Relaxed structures from a DFT study of Mn at the Σ13 (320)[001] symmetric tilt grain boundary in fcc Cu

They can include metastable forms and reference structures, such as a clean host or a free molecule. Learned potentials proposed many of the starting structures, and made any amorphous part.

A slab (Cu150Mn, net moment 4.7 μB), relaxed in r2SCAN with the first 24 atoms held:
151
Lattice="5.3635 6.4461 0 -5.3635 6.4461 0 0 0 37.28" pbc="T T F"
Cu 0.001 3.443 16.398
Cu -1.787 9.889 16.398
Cu 1.788 9.889 16.398
Cu 0.001 1.024 16.873
Cu -1.787 7.47 16.873
Cu 1.788 7.47 16.873
Cu -1.787 4.942 17.011
Cu 1.788 4.942 17.011
Cu 0.001 11.388 17.011
Cu -1.787 2.52 18.138
Cu 1.788 2.519 18.138
Cu -3.575 6.287 18.144
Cu 0.001 6.287 18.144
Cu 3.576 6.287 18.144
Cu 0.001 8.966 18.138
Cu -1.787 4.937 19.281
Cu 1.788 4.937 19.281
Cu 0.001 11.383 19.281
Cu 0.001 1.023 19.424
Cu -1.787 7.469 19.424
Cu 1.788 7.469 19.424
Cu 0.001 3.444 19.907
Cu -1.787 9.89 19.907
Cu 1.788 9.89 19.907
Cu 0.003 1.503 6.508
Cu -1.785 7.949 6.509
Cu 1.79 7.948 6.509
Cu -1.786 5.48 6.938
Cu 1.79 5.48 6.938
Cu 0.003 11.926 6.938
Cu -1.785 2.992 7.358
Cu 1.791 2.992 7.359
Cu 0.003 9.438 7.359
Cu -3.573 6.95 7.829
Cu 0.002 6.949 7.828
Cu 3.579 6.949 7.827
Cu -3.573 4.461 8.281
Cu 0.002 4.461 8.281
Cu 3.579 4.461 8.281
Cu 0.002 2.01 8.865
Cu -1.785 8.457 8.865
Cu 1.791 8.457 8.865
Cu -1.785 5.966 9.346
Cu 1.79 5.965 9.346
Cu 0.002 12.412 9.346
Cu -1.786 3.489 9.824
Cu 1.79 3.489 9.825
Cu 0.002 9.935 9.824
Cu -3.574 7.453 10.346
Cu 0.002 7.453 10.346
Cu 3.577 7.453 10.346
Cu -3.574 4.967 10.797
Cu 0.002 4.966 10.796
Cu 3.577 4.966 10.796
Cu 0.002 2.49 11.332
Cu -1.786 8.936 11.332
Cu 1.789 8.936 11.333
Cu 0.001 0.016 11.823
Cu -1.786 6.462 11.823
Cu 1.789 6.462 11.823
Cu -1.787 3.966 12.284
Cu 1.789 3.966 12.285
Cu 0.001 10.412 12.284
Cu -3.574 7.953 12.85
Cu 0.001 7.953 12.849
Cu 3.577 7.953 12.849
Cu -3.574 5.463 13.259
Cu 0.001 5.463 13.258
Cu 3.577 5.463 13.258
Cu 0.001 2.973 13.832
Cu -1.786 9.42 13.833
Cu 1.789 9.419 13.833
Cu 0.001 0.528 14.32
Cu -1.786 6.974 14.32
Cu 1.789 6.974 14.319
Cu -1.786 4.441 14.703
Cu 1.789 4.441 14.704
Cu 0.002 10.887 14.703
Cu -3.575 8.465 15.41
Cu 0.001 8.464 15.411
Cu 3.576 8.464 15.411
Cu -3.575 5.969 15.691
Cu 0.001 5.968 15.691
Cu 3.576 5.968 15.691
Cu -3.575 5.97 20.596
Cu 0.001 5.969 20.595
Cu 3.576 5.969 20.595
Cu -3.575 8.465 20.88
Cu 0 8.464 20.883
Cu 3.576 8.463 20.883
Cu -1.787 4.443 21.593
Cu 1.788 4.441 21.592
Cu 0 10.889 21.593
Cu 0 0.529 21.974
Cu -1.786 6.975 21.974
Cu 1.788 6.974 21.974
Cu -0.001 2.973 22.463
Cu -1.785 9.42 22.463
Cu 1.788 9.42 22.457
Cu -3.575 5.465 23.027
Cu 0.003 5.465 23.025
Cu 3.576 5.465 23.025
Cu -3.574 7.955 23.437
Cu 0.003 7.953 23.446
Cu 3.575 7.953 23.446
Cu -1.789 3.967 24.014
Cu 1.789 3.966 24.013
Cu 0.004 10.412 24.014
Cu -0.001 0.018 24.47
Cu -1.784 6.464 24.47
Cu 1.789 6.461 24.477
Cu -0.002 2.488 24.967
Cu -1.783 8.934 24.967
Cu 1.789 8.935 24.959
Cu -3.574 4.973 25.486
Cu 0 4.966 25.48
Cu 3.578 4.966 25.48
Cu -3.574 7.459 25.937
Cu 0.004 7.454 25.953
Cu 3.575 7.454 25.954
Cu -1.793 3.482 26.481
Cu 1.789 3.48 26.474
Cu 0.008 9.929 26.481
Cu -1.785 5.971 26.954
Cu 1.79 5.956 26.966
Cu 0.001 12.417 26.954
Cu 1.79 8.446 27.444
Cu -0.008 2.007 27.455
Cu -1.776 8.453 27.455
Cu -0.009 4.483 27.943
Cu 3.589 4.483 27.943
Cu -3.574 4.486 27.95
Cu -3.574 6.985 28.401
Cu 0.006 6.967 28.431
Cu 3.574 6.967 28.431
Cu 1.79 3.006 28.947
Cu -1.804 2.979 28.991
Cu 0.021 9.425 28.991
Cu -1.802 5.479 29.456
Cu 1.791 5.451 29.506
Cu 0.018 11.925 29.456
Cu 1.791 7.944 29.928
Cu -0.025 1.522 29.962
Cu -1.758 7.968 29.962
Cu -0.045 3.996 30.371
Cu -1.737 10.442 30.371
Cu 1.79 10.446 30.356
Cu -3.573 6.494 30.802
Cu -0.009 6.455 30.797
Cu 3.59 6.455 30.798
Mn 1.79 2.564 31.457

A slab (Cu149Mn, net moment 4.8 μB), relaxed in r2SCAN with the first 24 atoms held:
150
Lattice="5.3635 6.4461 0 -5.3635 6.4461 0 0 0 37.28" pbc="T T F"
Cu 0.001 3.443 16.398
Cu -1.787 9.889 16.398
Cu 1.788 9.889 16.398
Cu 0.001 1.024 16.873
Cu -1.787 7.47 16.873
Cu 1.788 7.47 16.873
Cu -1.787 4.942 17.011
Cu 1.788 4.942 17.011
Cu 0.001 11.388 17.011
Cu -1.787 2.52 18.138
Cu 1.788 2.519 18.138
Cu -3.575 6.287 18.144
Cu 0.001 6.287 18.144
Cu 3.576 6.287 18.144
Cu 0.001 8.966 18.138
Cu -1.787 4.937 19.281
Cu 1.788 4.937 19.281
Cu 0.001 11.383 19.281
Cu 0.001 1.023 19.424
Cu -1.787 7.469 19.424
Cu 1.788 7.469 19.424
Cu 0.001 3.444 19.907
Cu -1.787 9.89 19.907
Cu 1.788 9.89 19.907
Cu 0.004 1.497 6.509
Cu -1.784 7.943 6.509
Cu 1.791 7.943 6.509
Cu -1.785 5.475 6.938
Cu 1.791 5.475 6.938
Cu 0.003 11.922 6.939
Cu -1.785 2.987 7.359
Cu 1.791 2.987 7.359
Cu 0.003 9.433 7.359
Cu -3.572 6.945 7.828
Cu 0.003 6.944 7.828
Cu 3.579 6.945 7.828
Cu -3.572 4.457 8.281
Cu 0.003 4.457 8.28
Cu 3.579 4.457 8.281
Cu 0.003 2.006 8.865
Cu -1.785 8.453 8.865
Cu 1.791 8.453 8.865
Cu -1.785 5.962 9.346
Cu 1.791 5.962 9.346
Cu 0.003 12.408 9.346
Cu -1.785 3.486 9.824
Cu 1.79 3.486 9.824
Cu 0.002 9.932 9.824
Cu -3.573 7.45 10.346
Cu 0.002 7.45 10.346
Cu 3.578 7.45 10.346
Cu -3.574 4.964 10.797
Cu 0.002 4.963 10.796
Cu 3.578 4.963 10.797
Cu 0.002 2.487 11.332
Cu -1.786 8.933 11.332
Cu 1.79 8.933 11.332
Cu 0.002 0.013 11.823
Cu -1.786 6.459 11.823
Cu 1.79 6.459 11.823
Cu -1.786 3.963 12.284
Cu 1.789 3.964 12.284
Cu 0.002 10.41 12.284
Cu -3.574 7.951 12.849
Cu 0.002 7.951 12.849
Cu 3.577 7.951 12.849
Cu -3.574 5.461 13.259
Cu 0.002 5.461 13.258
Cu 3.578 5.461 13.259
Cu 0.002 2.972 13.833
Cu -1.786 9.418 13.833
Cu 1.79 9.418 13.833
Cu 0.001 0.527 14.32
Cu -1.787 6.973 14.32
Cu 1.789 6.973 14.32
Cu -1.786 4.44 14.703
Cu 1.79 4.441 14.703
Cu 0.002 10.886 14.703
Cu -3.575 8.464 15.41
Cu 0.001 8.463 15.41
Cu 3.576 8.464 15.411
Cu -3.575 5.968 15.691
Cu 0.001 5.968 15.691
Cu 3.576 5.968 15.691
Cu -3.575 5.969 20.596
Cu 0 5.969 20.595
Cu 3.576 5.968 20.596
Cu -3.574 8.463 20.882
Cu 0 8.463 20.88
Cu 3.576 8.463 20.882
Cu -1.788 4.442 21.592
Cu 1.79 4.442 21.592
Cu 0.001 10.888 21.594
Cu 0.001 0.527 21.973
Cu -1.787 6.973 21.975
Cu 1.788 6.973 21.975
Cu 0.001 2.973 22.459
Cu -1.786 9.419 22.46
Cu 1.788 9.419 22.46
Cu -3.575 5.463 23.029
Cu 0.001 5.463 23.025
Cu 3.578 5.463 23.029
Cu -3.574 7.952 23.442
Cu 0.002 7.953 23.439
Cu 3.577 7.952 23.442
Cu -1.788 3.964 24.014
Cu 1.79 3.964 24.014
Cu 0.001 10.411 24.02
Cu 0.001 0.014 24.471
Cu -1.786 6.459 24.475
Cu 1.789 6.459 24.475
Cu 0.001 2.488 24.956
Cu -1.786 8.932 24.96
Cu 1.788 8.932 24.96
Cu -3.574 4.964 25.49
Cu 0.001 4.966 25.483
Cu 3.576 4.964 25.49
Cu -3.576 7.454 25.944
Cu 0.001 7.453 25.943
Cu 3.578 7.454 25.944
Cu -1.786 3.481 26.479
Cu 1.789 3.481 26.479
Cu 0.001 9.919 26.491
Cu -1.788 5.966 26.963
Cu 1.79 5.966 26.964
Cu 0.002 12.402 26.953
Cu 0.002 2.006 27.437
Cu -1.787 8.45 27.44
Cu 1.791 8.45 27.44
Cu 0.002 4.491 27.943
Cu -3.577 4.47 27.955
Cu 3.581 4.47 27.956
Cu -3.585 6.966 28.412
Cu 0.002 6.977 28.437
Cu 3.589 6.966 28.412
Cu -1.767 2.987 28.981
Cu 1.772 2.987 28.981
Cu 0.002 9.411 29.035
Cu -1.772 5.47 29.478
Cu 1.776 5.47 29.479
Cu 0.002 11.894 29.478
Cu 0.002 1.493 29.916
Cu -1.83 7.972 29.899
Cu 1.834 7.972 29.9
Cu 0.003 3.981 30.349
Cu -1.81 10.436 30.361
Cu 1.815 10.435 30.36
Cu -3.561 6.464 30.779
Cu 3.566 6.464 30.779
Mn 0.002 6.552 30.994
